Relaxed structures: In0.75Al0.25As/In0.1875Al0.8125As0.3125Sb0.6875 on In0.75Al0.25As(001)

Each layer is strained to the substrate's lattice, and an alloy is one quasirandom cell.

Bulk In0.1875Al0.8125As0.3125Sb0.6875, strained in its (001) plane (13 Al, 5 As, 3 In and 11 Sb atoms), relaxed in r2SCAN+rVV10:
32
Lattice="8.4584 0 0 0 8.4584 0 0 0 12.3273" pbc="T T T"
Al 4.251 4.326 0.648
Al 4.265 8.364 0.669
In 8.441 0.041 0.796
Al 8.452 4.194 0.757
Sb 2.168 4.22 2.286
Sb 6.302 4.206 2.307
Sb 2.247 0.007 2.389
Sb 6.221 0.016 2.405
Al 2.15 6.312 3.902
Al 6.312 6.325 3.879
Al 2.274 2.146 3.973
Al 6.196 2.127 3.954
Sb 8.438 2.184 5.37
Sb 8.443 6.275 5.405
As 4.262 2.107 5.492
Sb 4.247 6.354 5.506
Al 4.337 4.124 6.921
Al 4.252 0.108 7.008
Al 8.312 4.224 7.034
In 8.435 0.008 7.098
Sb 2.137 4.148 8.371
As 6.207 0 8.549
As 2.244 0.086 8.458
As 6.274 4.232 8.469
Al 6.297 2.131 9.843
Al 2.156 2.035 9.923
Al 6.208 6.332 9.911
In 2.245 6.405 9.99
Sb 8.44 2.179 11.383
Sb 4.249 2.111 11.509
Sb 8.356 6.283 11.475
As 4.353 6.349 11.56

A superlattice of the two layers (25 Al, 30 As, 23 In and 18 Sb atoms), relaxed in r2SCAN:
96
Lattice="8.4584 0 0 0 8.4584 0 0 0 36.403" pbc="T T T"
In 4.221 0.074 0.654
Al 4.218 4.136 0.738
In 0.015 0.021 0.796
In 0.018 4.207 0.81
As 6.298 0.014 2.242
As 2.25 4.21 2.217
As 6.216 4.198 2.177
As 2.168 0 2.276
In 6.261 6.323 3.737
In 2.186 2.119 3.796
In 6.277 2.122 3.778
In 2.207 6.322 3.798
As 8.455 2.119 5.207
As 8.438 6.333 5.198
As 4.237 2.11 5.433
As 4.264 6.339 5.455
In 8.429 0.003 6.738
In 8.43 4.221 6.735
Al 4.25 0.011 6.763
Al 4.251 4.21 6.757
As 2.21 4.231 8.11
As 2.217 8.453 8.132
As 6.231 0.096 8.228
As 6.241 4.129 8.207
In 2.169 2.125 9.659
Al 6.29 2.126 9.653
In 2.175 6.33 9.663
In 6.289 6.331 9.657
As 8.355 2.111 11.005
As 0 6.347 11.108
As 4.337 2.202 11.174
As 4.236 6.257 11.271
In 8.433 0.028 12.607
Al 4.253 4.209 12.62
In 8.433 4.201 12.598
In 4.253 0.022 12.671
As 2.216 4.205 14.001
As 2.094 0.016 14.146
As 6.238 4.228 14.066
As 6.365 8.457 14.206
In 2.147 2.159 15.636
In 2.127 6.293 15.604
In 6.31 2.157 15.671
In 6.333 6.298 15.68
As 0.013 2.243 17.146
As 0.025 6.228 17.188
As 4.203 6.339 17.228
As 4.213 2.117 17.253
Al 4.199 8.449 18.546
In 0.028 0.032 18.578
Al 0.013 4.209 18.603
Al 4.215 4.237 18.552
Sb 6.313 4.207 20.135
Sb 6.24 0.021 20.176
Sb 2.146 4.197 20.176
Sb 2.218 0.027 20.273
Al 2.147 6.309 21.74
Al 6.309 6.341 21.675
Al 6.214 2.117 21.76
Al 2.253 2.147 21.854
Sb 8.42 2.185 23.218
Sb 8.429 6.277 23.217
As 4.28 2.104 23.304
Sb 4.256 6.362 23.313
Al 4.345 4.128 24.721
Al 4.257 0.108 24.812
Al 8.305 4.234 24.85
In 8.432 0 24.914
Sb 2.141 4.152 26.166
As 2.251 0.082 26.252
As 6.273 4.238 26.271
As 6.203 8.457 26.347
Al 6.294 2.13 27.624
Al 2.163 2.031 27.705
Al 6.211 6.338 27.697
In 2.247 6.408 27.787
Sb 8.439 2.16 29.148
Sb 4.257 2.117 29.285
Sb 8.351 6.31 29.258
As 4.365 6.354 29.338
Al 4.262 4.332 30.743
Al 8.449 4.191 30.81
Al 4.289 8.368 30.76
In 8.417 0.056 30.934
Sb 2.151 4.228 32.326
Sb 6.327 4.202 32.377
Sb 2.27 0.013 32.452
Sb 6.195 0.028 32.556
Al 2.143 6.311 33.936
Al 2.284 2.164 34.001
Al 6.326 6.293 33.973
Al 6.189 2.175 34.078
Sb 0.026 2.123 35.404
Sb 4.222 6.217 35.534
Sb 0.016 6.337 35.463
As 4.211 2.247 35.553
